Relaxed structures: P63/mmc Re(0001) on Pnma Sr3GeO(100)

11 cells of Re(0001) on 1 of Sr3GeO(100), with [5-4-10] along [001]; the film is strained by +3.0% and −3.4% in the plane and +0.1% along its normal. The learned potential PET-MAD placed the film on the substrate, for up to three pairs of terminations. DFT then relaxed up to 6 Å on each side of the interface, with the rest of the substrate held and the rest of the film rigid, and the same atoms of each slab alone.

The interface (Ge14O14Re66Sr42), relaxed in r2SCAN+rVV10:
136
Lattice="7.1282 0 0 0 10.0686 0 0 0 51.2" pbc="T T F"
Sr 1.279 0.061 6.74
Sr 1.278 4.978 6.738
Sr 3.939 2.519 7.815
O 3.374 0.057 8.036
O 3.373 4.974 8.032
Sr 3.493 7.553 8.068
Ge 0.22 7.553 8.158
Ge 0.11 2.516 8.265
Sr 5.58 5.208 9.489
Sr 5.577 9.895 9.49
Sr 2.047 0.258 10.102
Sr 2.046 4.777 10.1
Ge 3.642 7.553 11.452
O 7.118 0.014 11.59
Sr 6.74 2.518 11.581
O 7.119 5.019 11.589
Sr 0.336 7.552 11.563
Ge 3.582 2.519 11.764
Sr 5.174 5.329 13.186
Sr 5.174 9.774 13.186
Sr 1.61 0.295 13.528
Sr 1.61 4.74 13.528
Ge 7.101 7.551 15.019
O 3.564 0 15.136
Sr 3.969 2.517 15.091
O 3.564 5.034 15.136
Sr 3.159 7.551 15.181
Ge 0.027 2.517 15.253
Sr 5.518 5.329 16.744
Sr 5.518 9.774 16.744
Sr 1.954 0.295 17.086
Sr 1.954 4.74 17.086
Sr 6.723 2.517 18.649
Ge 3.591 7.551 18.577
O 0 0 18.695
O 0 5.034 18.695
Sr 0.405 7.551 18.739
Ge 3.537 2.517 18.812
Sr 5.174 5.329 20.303
Sr 5.174 9.774 20.303
Sr 1.61 0.295 20.645
Sr 1.61 4.74 20.645
Ge 7.101 7.551 22.136
Sr 3.969 2.517 22.208
O 3.564 0 22.253
O 3.564 5.034 22.253
Sr 3.159 7.551 22.298
Ge 0.027 2.517 22.37
Sr 5.518 5.329 23.861
Sr 5.518 9.774 23.861
Sr 1.954 0.295 24.203
Sr 1.954 4.74 24.203
Ge 3.566 7.498 25.513
Sr 6.777 2.514 25.742
Sr 0.425 7.606 25.719
O 7.125 0.043 25.772
O 0.038 5.03 25.826
Ge 3.523 2.532 26.051
Sr 5.041 9.602 27.329
Sr 5.137 5.463 27.38
Sr 1.821 5.094 27.785
Sr 1.776 0.191 28.037
Ge 0.03 7.638 28.866
O 3.716 9.759 29.313
O 3.787 5.202 29.394
Sr 2.909 7.573 30.281
Sr 3.402 3.021 30.404
Sr 5.994 5.528 30.741
Sr 5.747 9.845 30.666
Ge 0.255 2.589 31.317
Re 5.744 2.894 33.345
Re 1.335 3.872 33.332
Re 0.656 1.002 33.395
Re 4.545 7.467 33.433
Re 3.205 1.961 33.547
Re 3.894 4.732 33.504
Re 1.956 6.563 33.489
Re 0.011 8.343 33.498
Re 2.604 9.311 33.497
Re 5.166 0.145 33.585
Re 6.505 5.634 33.644
Re 0.232 2.604 35.464
Re 2.174 0.783 35.634
Re 4.79 1.697 35.629
Re 2.818 3.521 35.594
Re 0.936 5.349 35.648
Re 3.511 6.289 35.585
Re 6.084 7.195 35.639
Re 1.548 8.103 35.611
Re 4.129 8.996 35.614
Re 6.742 9.935 35.616
Re 5.433 4.404 35.67
Re 5.177 0.128 37.907
Re 0.633 1.065 37.907
Re 3.235 1.971 37.901
Re 5.835 2.878 37.921
Re 1.287 3.781 37.923
Re 3.869 4.715 37.901
Re 6.474 5.624 37.907
Re 1.94 6.551 37.922
Re 4.53 7.449 37.93
Re 7.122 8.385 37.929
Re 2.588 9.291 37.932
Re 2.2 0.763 40.094
Re 4.792 1.679 40.094
Re 0.256 2.594 40.094
Re 2.848 3.509 40.094
Re 5.44 4.424 40.094
Re 0.904 5.34 40.094
Re 3.496 6.255 40.094
Re 6.088 7.17 40.094
Re 1.552 8.086 40.094
Re 4.144 9.001 40.094
Re 6.736 9.916 40.094
Re 5.201 0.149 42.354
Re 0.665 1.064 42.354
Re 3.257 1.979 42.354
Re 5.849 2.895 42.354
Re 1.313 3.81 42.354
Re 3.905 4.725 42.354
Re 6.497 5.641 42.354
Re 1.961 6.556 42.354
Re 4.553 7.471 42.354
Re 0.017 8.386 42.354
Re 2.609 9.302 42.354
Re 2.21 0.767 44.482
Re 4.802 1.683 44.482
Re 0.266 2.598 44.482
Re 2.858 3.513 44.482
Re 5.45 4.429 44.482
Re 0.914 5.344 44.482
Re 3.506 6.259 44.482
Re 6.098 7.175 44.482
Re 1.562 8.09 44.482
Re 4.154 9.005 44.482
Re 6.746 9.921 44.482

The strained slab of P63/mmc Re(0001) alone (Re66), relaxed in r2SCAN+rVV10:
66
Lattice="7.1282 0 0 0 10.0686 0 0 0 24" pbc="T T F"
Re 5.188 0.163 6.509
Re 0.652 1.078 6.509
Re 3.244 1.993 6.509
Re 5.836 2.909 6.509
Re 1.3 3.824 6.509
Re 3.893 4.739 6.509
Re 6.484 5.655 6.509
Re 1.948 6.57 6.509
Re 4.54 7.485 6.509
Re 0.004 8.401 6.509
Re 2.596 9.316 6.509
Re 2.189 0.795 8.616
Re 4.781 1.71 8.616
Re 0.245 2.625 8.616
Re 2.837 3.541 8.616
Re 5.429 4.456 8.616
Re 0.893 5.371 8.616
Re 3.485 6.287 8.616
Re 6.077 7.202 8.616
Re 1.54 8.117 8.616
Re 4.133 9.033 8.616
Re 6.725 9.948 8.616
Re 5.194 0.158 10.924
Re 0.658 1.074 10.924
Re 3.25 1.989 10.924
Re 5.842 2.904 10.924
Re 1.306 3.82 10.924
Re 3.898 4.735 10.924
Re 6.49 5.65 10.924
Re 1.954 6.565 10.924
Re 4.546 7.481 10.924
Re 0.01 8.396 10.924
Re 2.602 9.311 10.924
Re 2.215 0.793 13.107
Re 4.807 1.708 13.107
Re 0.271 2.623 13.107
Re 2.863 3.539 13.107
Re 5.455 4.454 13.107
Re 0.919 5.37 13.107
Re 3.511 6.285 13.107
Re 6.103 7.2 13.107
Re 1.567 8.115 13.107
Re 4.159 9.031 13.107
Re 6.751 9.946 13.107
Re 5.216 0.178 15.367
Re 0.68 1.094 15.367
Re 3.272 2.009 15.367
Re 5.864 2.924 15.367
Re 1.328 3.84 15.367
Re 3.92 4.755 15.367
Re 6.512 5.67 15.367
Re 1.976 6.586 15.367
Re 4.568 7.501 15.367
Re 0.032 8.416 15.367
Re 2.624 9.332 15.367
Re 2.225 0.797 17.495
Re 4.818 1.712 17.495
Re 0.281 2.628 17.495
Re 2.874 3.543 17.495
Re 5.465 4.458 17.495
Re 0.929 5.374 17.495
Re 3.522 6.289 17.495
Re 6.114 7.204 17.495
Re 1.577 8.12 17.495
Re 4.17 9.035 17.495
Re 6.761 9.95 17.495

The interface (Ge14O14Re66Sr42), relaxed in r2SCAN+rVV10:
136
Lattice="7.1282 0 0 0 10.0686 0 0 0 51.2" pbc="T T F"
Sr 6.179 5.039 6.748
Sr 1.11 0.029 6.805
Sr 3.358 7.479 7.943
Sr 3.781 2.507 7.965
O 4.014 5.009 7.981
O 3.233 10.053 8.054
Ge 0.01 2.479 8.297
Ge 0.103 7.492 8.269
Sr 5.468 9.826 9.564
Sr 1.79 4.812 9.811
Sr 5.325 5.294 9.978
Sr 1.973 0.207 10.141
Ge 3.589 7.576 11.549
Sr 6.764 2.494 11.614
Ge 3.527 2.583 11.736
O 0.009 5.019 11.678
Sr 0.384 7.553 11.681
O 7.096 10.065 11.67
Sr 5.174 5.329 13.258
Sr 5.174 9.774 13.258
Sr 1.61 0.295 13.599
Sr 1.61 4.74 13.599
Ge 7.101 7.551 15.09
O 3.564 0 15.208
Sr 3.969 2.517 15.163
O 3.564 5.034 15.208
Ge 0.027 2.517 15.325
Sr 3.159 7.551 15.253
Sr 5.518 5.329 16.816
Sr 5.518 9.774 16.816
Sr 1.954 0.295 17.158
Sr 1.954 4.74 17.158
Ge 3.591 7.551 18.649
Sr 6.723 2.517 18.721
O 0 0 18.766
O 0 5.034 18.766
Sr 0.405 7.551 18.811
Ge 3.537 2.517 18.883
Sr 5.174 5.329 20.374
Sr 5.174 9.774 20.374
Sr 1.61 0.295 20.716
Sr 1.61 4.74 20.716
Ge 7.101 7.551 22.207
O 3.564 0 22.324
Sr 3.969 2.517 22.279
O 3.564 5.034 22.324
Ge 0.027 2.517 22.441
Sr 3.159 7.551 22.369
Sr 5.518 5.329 23.932
Sr 5.518 9.774 23.932
Sr 1.954 0.295 24.274
Sr 1.954 4.74 24.274
Ge 3.588 7.549 25.629
O 0.018 0.006 25.84
O 0.021 5.04 25.844
Ge 3.56 2.52 25.944
Sr 6.83 2.521 25.926
Sr 0.367 7.558 25.859
Sr 5.063 5.276 27.441
Sr 5.049 9.826 27.432
Sr 1.657 0.155 27.974
Sr 1.663 4.918 27.974
Ge 7.042 7.577 29.015
Ge 6.916 2.548 29.337
O 3.661 5.108 29.4
O 3.655 10.005 29.397
Sr 3.404 2.538 30.084
Sr 3.001 7.582 30.164
Sr 5.816 5.218 30.687
Sr 5.844 9.941 30.669
Re 6.309 2.588 33.341
Re 1.149 0.774 33.44
Re 1.776 3.479 33.422
Re 5.029 7.177 33.443
Re 0.489 8.048 33.388
Re 3.73 1.668 33.468
Re 4.38 4.393 33.488
Re 7.023 5.351 33.539
Re 2.46 6.244 33.456
Re 3.088 9.003 33.462
Re 5.68 9.898 33.571
Re 0.733 2.302 35.53
Re 2.03 7.791 35.538
Re 2.692 0.477 35.582
Re 5.293 1.404 35.582
Re 3.32 3.21 35.564
Re 5.932 4.114 35.578
Re 1.41 5.049 35.59
Re 3.995 5.969 35.583
Re 6.583 6.89 35.577
Re 4.619 8.688 35.599
Re 0.124 9.62 35.58
Re 1.135 0.747 37.878
Re 3.734 1.651 37.883
Re 6.325 2.574 37.897
Re 1.787 3.48 37.886
Re 4.373 4.397 37.871
Re 6.969 5.319 37.872
Re 2.433 6.237 37.88
Re 5.028 7.142 37.89
Re 0.492 8.068 37.894
Re 3.078 8.973 37.882
Re 5.674 9.893 37.871
Re 2.698 0.451 40.057
Re 5.29 1.366 40.057
Re 0.754 2.282 40.057
Re 3.346 3.197 40.057
Re 5.938 4.112 40.057
Re 1.402 5.028 40.057
Re 3.994 5.943 40.057
Re 6.586 6.858 40.057
Re 2.05 7.774 40.057
Re 4.642 8.689 40.057
Re 0.106 9.604 40.057
Re 1.163 0.752 42.317
Re 3.755 1.667 42.317
Re 6.348 2.583 42.317
Re 1.811 3.498 42.317
Re 4.403 4.413 42.317
Re 6.996 5.328 42.317
Re 2.459 6.244 42.317
Re 5.051 7.159 42.317
Re 0.515 8.075 42.317
Re 3.107 8.99 42.317
Re 5.7 9.905 42.317
Re 2.709 0.455 44.445
Re 5.301 1.371 44.445
Re 0.765 2.286 44.445
Re 3.357 3.201 44.445
Re 5.949 4.117 44.445
Re 1.413 5.032 44.445
Re 4.005 5.947 44.445
Re 6.597 6.863 44.445
Re 2.061 7.778 44.445
Re 4.653 8.693 44.445
Re 0.117 9.608 44.445
